Relaxed surfaces of La3Sb5O12 (I-43m)

Miller indices refer to the conventional cell with roughly a = 11.2 Å. A slab's termination, or an adsorbate's site, needn't be the most stable one. Unless it was free, the lattice is the bulk crystal's, which may come from another functional.

A (321) slab (24 La, 96 O and 40 Sb atoms), relaxed in r2SCAN with the first 76 atoms held:
160
Lattice="9.6928 0 0 -3.2309 24.1782 0 0 0 29.4027" pbc="T T F"
O -1.27 18.9 12.044
La 1.615 0.864 12.129
Sb 8.086 6.908 12.129
La 4.846 12.953 12.129
Sb 1.612 18.991 12.123
O 7.556 13.398 12.179
O 2.517 13.371 12.344
O 3.595 19.219 12.321
O 5.748 10.771 12.406
O 8.979 1.136 12.512
O 1.094 10.614 12.465
O -0.532 22.957 12.49
O 4.325 0.977 12.563
Sb 1.423 22.934 12.609
O -2.137 16.406 12.757
La 8.077 10.794 12.876
O 2.517 16.37 12.921
La 4.846 16.838 12.876
O -0.532 4.378 13.005
Sb 1.423 4.492 12.966
O 0.364 14.735 13.336
Sb 5.039 20.518 13.446
Sb 4.843 2.599 13.621
O 1.961 2.712 13.582
Sb -1.618 14.678 13.633
O 6.826 2.313 13.72
Sb 1.423 8.841 13.803
O 5.192 14.655 13.75
O 7.141 6.574 13.865
O -0.532 8.932 13.882
O 5.748 18.761 13.944
O -2.552 21.114 13.962
O 1.094 18.885 14.057
Sb 8.27 0.689 14.283
La 1.615 12.521 14.372
La -1.615 18.565 14.372
O -2.552 24.122 14.541
Sb 5.039 6.425 14.64
O -0.714 12.125 14.627
O 4.325 12.255 14.733
O 1.961 10.265 15.036
La 8.077 4.318 15.12
Sb 4.843 10.356 15.114
La 1.615 16.407 15.12
Sb -1.606 22.451 15.12
O 1.094 4.763 15.17
O 5.748 4.736 15.335
O 6.826 10.584 15.312
O 8.979 2.136 15.397
O 4.325 1.979 15.457
O 2.699 14.322 15.482
O -0.714 16.679 15.503
Sb 4.654 14.299 15.6
O 4.325 16.52 15.554
O 1.094 7.771 15.749
La 1.615 2.159 15.868
O 5.748 7.735 15.912
La 8.077 8.203 15.868
O -0.532 19.921 15.996
Sb 1.423 20.035 15.957
O 3.595 6.1 16.327
Sb -1.423 11.883 16.437
Sb 1.612 6.043 16.624
Sb 4.843 18.142 16.613
O 1.961 18.255 16.573
O 8.423 6.02 16.742
O 6.826 17.857 16.711
Sb 4.654 0.206 16.794
O 2.699 0.297 16.873
O -0.714 10.126 16.935
O -2.552 22.117 16.856
O 4.325 10.25 17.048
O 0.679 12.479 16.953
Sb -1.423 16.232 17.274
La 4.846 3.886 17.363
La 1.615 9.93 17.363
Sb 7.848 1.892 8.121
O 0.924 24.101 8.138
Sb -0.983 23.766 8.347
O 6.355 3.152 8.539
O 9.182 2.811 9.152
La 1.861 21.613 9.169
Sb 1.767 3.186 9.254
O 2.651 19.622 9.259
O -0.567 22.129 9.27
O 4.3 21.983 9.38
O -2.418 19.486 9.628
O 7.369 0.826 9.726
O 2.267 1.245 9.71
O 3.714 3.552 9.686
Sb 5.483 4.573 9.764
La 4.793 19.561 9.889
La 4.885 1.285 9.953
O 6.271 11.816 10.085
Sb 7.869 12.975 10.185
O -2.878 23.381 10.539
Sb -1.972 17.779 10.567
Sb 5.574 9.914 10.688
O -0.684 11.56 10.759
Sb 4.892 23.166 10.815
O 1.928 23.327 10.787
Sb 1.777 11.634 10.927
O 5.78 17.616 10.897
O 7.248 5.534 11.048
O 3.596 10.953 11.006
O 1.171 3.394 11.126
O 4.066 15.003 11.105
O 5.83 3.254 11.161
La -1.628 21.176 11.203
La 8.144 3.057 11.359
Sb 2.139 15.178 11.445
O 7.127 8.675 11.637
O 5.669 20.937 11.644
O 1.152 20.912 11.717
Sb 5.019 21.95 17.423
O 0.913 15.399 17.502
Sb 1.944 13.826 17.642
O 2.439 3.649 17.705
O 7.407 3.698 17.657
O 5.172 1.694 17.966
Sb 8.054 1.292 18.093
La 4.971 7.917 18.163
La -1.591 19.781 18.235
O 1.17 20.258 18.163
O 5.743 20.343 18.213
O 0.307 1.946 18.251
O 7.407 8.198 18.291
O 2.64 8.132 18.371
O -0.61 17.538 18.418
O 4.25 17.589 18.401
Sb 8.028 5.292 18.525
O 5.595 23.541 18.566
O 1.171 23.354 18.747
Sb 4.6 11.377 18.769
O 6.066 5.783 18.931
O 2.687 11.306 18.937
La 1.805 17.84 18.875
La -1.574 23.569 18.936
Sb 8.286 9.642 19.12
O 3.655 21.708 19.177
O 0.285 8.728 19.293
Sb 1.563 3.035 19.387
Sb 1.704 7.027 19.612
O 5.285 9.769 19.565
Sb 1.635 21.541 19.637
O -0.929 21.504 19.694
O 7.489 1.421 19.913
O 2.553 1.498 19.903
O 4.546 3.703 20.021
O 3.654 6.473 20.033
La 4.814 19.434 20.213
La 5 1.143 20.317
O -2.478 19.447 20.429
O 2.606 18.976 20.471
Sb 5.12 5.342 20.719
O -2.573 23.139 21.005
La 4.727 23.209 20.966
Sb -2.13 21.164 21.481
O 2.662 23.862 21.569
O 5.492 21.121 21.676

A (110) slab (24 La, 96 O and 40 Sb atoms), relaxed in r2SCAN with the first 72 atoms held:
160
Lattice="11.1923 0 0 0 15.8283 0 0 0 31.473" pbc="T T F"
O 7.491 0 12.036
O 1.895 7.914 12.036
La 5.596 1.979 12.229
La 0 5.936 12.229
La 0 9.893 12.229
La 5.596 13.85 12.229
O 4.359 0 12.681
O 1.536 3.703 12.676
O 7.132 4.211 12.676
O 9.955 7.914 12.681
O 7.132 11.617 12.676
O 1.536 12.125 12.676
Sb 3.132 0 14.207
Sb 8.061 0 14.207
O 6.833 1.527 14.207
O 3.701 2.172 14.207
Sb 8.399 3.95 14.207
Sb 2.803 3.964 14.207
O 9.298 5.743 14.207
O 1.237 6.387 14.207
Sb 2.464 7.914 14.207
Sb 8.728 7.914 14.207
O 1.237 9.441 14.207
O 9.298 10.086 14.207
Sb 2.803 11.864 14.207
Sb 8.399 11.879 14.207
O 3.701 13.657 14.207
O 6.833 14.302 14.207
O 4.359 0 15.734
O 1.536 3.703 15.739
O 7.132 4.211 15.739
O 9.955 7.914 15.734
O 7.132 11.617 15.739
O 1.536 12.125 15.739
La 5.596 1.979 16.186
La 0 5.936 16.186
La 0 9.893 16.186
La 5.596 13.85 16.186
O 7.491 0 16.379
Sb 0 2.214 16.422
Sb 5.596 5.7 16.422
O 1.895 7.914 16.379
Sb 5.596 10.129 16.422
Sb 0 13.614 16.422
O 10.113 3.846 16.526
O 4.517 4.068 16.526
O 4.517 11.76 16.526
O 10.113 11.983 16.526
O 9.657 1.531 17.911
O 4.061 6.383 17.911
O 4.061 9.446 17.911
O 9.657 14.297 17.911
O 1.08 2.319 18.053
O 6.676 5.595 18.053
O 6.676 10.233 18.053
O 1.08 13.509 18.053
Sb 2.793 0 18.157
Sb 8.389 0 18.172
La 2.798 3.957 18.164
La 8.394 3.957 18.164
Sb 2.793 7.914 18.172
Sb 8.389 7.914 18.157
La 2.798 11.871 18.164
La 8.394 11.871 18.164
O 6.676 2.319 18.276
O 1.08 5.595 18.276
O 1.08 10.233 18.276
O 6.676 13.509 18.276
O 4.061 1.531 18.418
O 9.657 6.383 18.418
O 9.657 9.446 18.418
O 4.061 14.297 18.418
O 4.42 7.914 7.91
O 1.316 3.848 8.066
O 1.316 11.981 8.066
Sb 0.051 5.405 8.415
La 5.556 6.127 8.393
La 5.556 9.701 8.393
Sb 0.051 10.423 8.415
La 0.013 1.984 8.481
O 4.68 3.825 8.505
O 4.68 12.003 8.505
La 0.013 13.845 8.481
Sb 5.471 2.006 8.577
O 9.884 3.96 8.574
O 9.884 11.868 8.574
Sb 5.471 13.822 8.577
O 1.518 0 8.652
O 7.204 7.914 8.697
O 3.911 1.559 9.948
O 3.911 14.269 9.948
O 6.649 2.393 10.102
La 2.816 3.954 10.09
O 1.029 5.553 10.131
O 9.497 6.338 10.148
O 9.497 9.491 10.148
O 1.029 10.276 10.131
La 2.816 11.874 10.09
O 6.649 13.435 10.102
Sb 8.387 0 10.163
Sb 2.734 7.914 10.193
Sb 2.62 0 10.305
La 8.416 3.999 10.381
O 6.59 5.531 10.374
O 4.027 6.375 10.442
Sb 8.294 7.914 10.411
O 4.027 9.454 10.442
O 6.59 10.298 10.374
La 8.416 11.829 10.381
O 9.679 1.522 10.482
O 1.103 2.278 10.472
O 1.103 13.55 10.472
O 9.679 14.307 10.482
O 4.468 4.034 11.872
O 4.468 11.794 11.872
O 10.121 3.816 11.974
Sb 5.537 5.661 12.006
Sb 5.537 10.167 12.006
O 10.121 12.013 11.974
Sb 0.061 2.232 12.129
Sb 0.061 13.596 12.129
O 1.935 0 19.942
Sb 5.585 2.069 19.902
O 10.104 4.021 19.881
O 10.104 11.807 19.881
Sb 5.585 13.759 19.902
Sb 0.139 5.556 20.001
O 7.517 7.914 20.034
Sb 0.139 10.272 20.001
O 4.289 3.673 20.076
La 5.562 5.844 20.1
La 5.562 9.985 20.1
O 4.289 12.156 20.076
La 0.104 2.017 20.238
La 0.104 13.812 20.238
O 6.989 3.753 20.52
O 1.613 4.109 20.466
O 1.613 11.719 20.466
O 6.989 12.075 20.52
O 4.607 7.914 20.563
O 9.892 0 20.897
O 3.806 5.806 21.852
O 3.806 10.023 21.852
Sb 2.424 0 22.006
O 7.614 1.507 21.976
Sb 3.316 3.94 21.98
Sb 7.86 7.914 22.014
Sb 3.316 11.888 21.98
O 7.614 14.321 21.976
O 1.251 1.501 22.127
O 1.251 14.327 22.127
O 6.445 6.604 22.302
O 6.445 9.224 22.302
Sb 8.729 0 22.422
Sb 7.168 3.411 22.475
Sb 4.605 7.914 22.508
Sb 7.168 12.418 22.475
O 5.261 3.223 22.611
O 5.261 12.605 22.611
O 9.347 0 24.121
